Relaxed surfaces of TaCrO4 (P-421m)

Miller indices refer to the conventional cell with roughly a = 4.6 Å, c = 6.0 Å. A slab's termination, or an adsorbate's site, needn't be the most stable one. Unless it was free, the lattice is the bulk crystal's, which may come from another functional.

A (110) slab (16 Cr, 64 O and 16 Ta atoms), relaxed in r2SCAN+U:
96
Lattice="6.5772 0 0 0 12.0862 0 0 0 27.3779" pbc="T T F"
O 4.933 2.315 7.351
O 4.933 8.359 7.351
O 4.933 5.313 7.461
O 4.933 11.356 7.461
Ta 4.933 0.847 8.433
Ta 4.933 6.89 8.433
O 0.416 0.734 8.609
O 2.873 0.734 8.609
O 0.388 3.819 8.646
O 2.9 3.819 8.646
Cr 4.933 3.78 8.637
O 0.416 6.777 8.609
O 2.873 6.777 8.609
Cr 4.933 9.824 8.637
O 0.388 9.862 8.646
O 2.9 9.862 8.646
Cr 1.644 2.281 8.885
Cr 1.644 8.324 8.885
Ta 1.644 5.248 8.961
Ta 1.644 11.291 8.961
O 4.933 2.199 9.961
O 4.933 5.305 10.007
O 4.933 8.242 9.961
O 4.933 11.348 10.007
O 1.644 2.201 10.782
O 1.644 5.278 10.803
O 1.644 8.244 10.782
O 1.644 11.322 10.803
Cr 4.933 2.258 11.887
Ta 4.933 5.191 11.883
Cr 4.933 8.301 11.887
Ta 4.933 11.235 11.883
O 3.631 0.723 12.045
O 6.235 0.723 12.045
O 3.622 3.787 12.002
O 6.244 3.787 12.002
O 3.631 6.766 12.045
O 6.235 6.766 12.045
O 3.622 9.83 12.002
O 6.244 9.83 12.002
Cr 1.644 3.754 12.09
Cr 1.644 9.797 12.09
Ta 1.644 0.851 12.236
Ta 1.644 6.894 12.236
O 1.644 5.293 13.346
O 1.644 11.336 13.346
O 1.644 2.284 13.426
O 1.644 8.327 13.426
O 4.933 2.284 13.952
O 4.933 5.293 14.032
O 4.933 8.327 13.952
O 4.933 11.336 14.032
Ta 4.933 0.851 15.142
Ta 4.933 6.894 15.142
O 0.342 0.723 15.332
O 2.946 0.723 15.332
Cr 4.933 3.754 15.288
O 0.342 6.766 15.332
O 2.946 6.766 15.332
Cr 4.933 9.797 15.288
O 0.334 3.787 15.376
O 2.955 3.787 15.376
O 0.334 9.83 15.376
O 2.955 9.83 15.376
Cr 1.644 2.258 15.491
Ta 1.644 5.191 15.495
Cr 1.644 8.301 15.491
Ta 1.644 11.235 15.495
O 4.933 2.201 16.596
O 4.933 5.278 16.575
O 4.933 8.244 16.596
O 4.933 11.322 16.575
O 1.644 2.199 17.417
O 1.644 5.305 17.371
O 1.644 8.242 17.417
O 1.644 11.348 17.371
Ta 4.933 5.248 18.417
Ta 4.933 11.291 18.417
Cr 4.933 2.281 18.493
Cr 4.933 8.324 18.493
Cr 1.644 3.78 18.741
O 3.677 3.819 18.731
O 6.189 3.819 18.731
Cr 1.644 9.824 18.741
O 3.677 9.862 18.731
O 6.189 9.862 18.731
O 3.704 0.734 18.769
O 6.162 0.734 18.769
O 3.704 6.777 18.769
O 6.162 6.777 18.769
Ta 1.644 0.847 18.945
Ta 1.644 6.89 18.945
O 1.644 5.313 19.917
O 1.644 11.356 19.917
O 1.644 2.315 20.027
O 1.644 8.359 20.027

A (100) slab (12 Cr, 48 O and 12 Ta atoms), relaxed in r2SCAN+U:
72
Lattice="4.6508 0 0 0 12.0862 0 0 0 28.374" pbc="T T F"
O 1.587 2.296 7.409
O 1.696 5.328 7.414
O 1.587 8.34 7.409
O 1.696 11.371 7.414
Ta 2.118 0.82 8.379
Cr 2.311 3.783 8.424
Ta 2.118 6.863 8.379
Cr 2.311 9.826 8.424
O 3.344 2.216 9.19
O 3.339 5.339 9.237
O 3.344 8.26 9.19
O 3.34 11.382 9.237
O 0.896 0.753 9.81
O 0.954 3.812 9.795
O 0.896 6.796 9.81
O 0.954 9.855 9.795
Cr 4.605 2.262 10.661
Ta 4.572 5.171 10.715
Cr 4.605 8.305 10.661
Ta 4.572 11.214 10.715
O 3.704 0.732 11.59
O 3.662 3.772 11.596
O 3.704 6.775 11.59
O 3.662 9.815 11.596
O 1.353 2.249 12.112
O 1.377 5.312 12.125
O 1.353 8.292 12.112
O 1.377 11.355 12.125
Ta 2.272 0.845 13.016
Cr 2.279 3.773 13.036
Ta 2.272 6.888 13.016
Cr 2.279 9.816 13.036
O 3.22 2.244 13.936
O 3.214 5.305 13.922
O 3.22 8.287 13.936
O 3.214 11.348 13.922
O 0.895 3.799 14.438
O 0.895 9.842 14.438
O 0.889 0.738 14.452
O 0.889 6.781 14.452
Cr 4.604 2.27 15.338
Cr 4.604 8.313 15.338
Ta 4.597 5.198 15.358
Ta 4.597 11.241 15.358
O 3.702 0.731 16.249
O 3.702 6.774 16.249
O 3.678 3.794 16.262
O 3.678 9.837 16.262
O 1.337 2.271 16.778
O 1.379 5.311 16.784
O 1.337 8.314 16.778
O 1.379 11.354 16.784
Ta 2.246 0.872 17.659
Cr 2.279 3.781 17.713
Ta 2.246 6.916 17.659
Cr 2.279 9.825 17.713
O 3.28 2.231 18.579
O 3.221 5.29 18.565
O 3.28 8.274 18.579
O 3.221 11.333 18.565
O 1.014 0.705 19.137
O 1.014 6.748 19.137
O 1.019 3.827 19.184
O 1.019 9.87 19.184
Cr 4.637 2.261 19.95
Cr 4.637 8.304 19.95
Ta 4.443 5.224 19.995
Ta 4.443 11.267 19.995
O 4.021 0.716 20.96
O 3.912 3.747 20.965
O 4.021 6.759 20.96
O 3.912 9.79 20.965
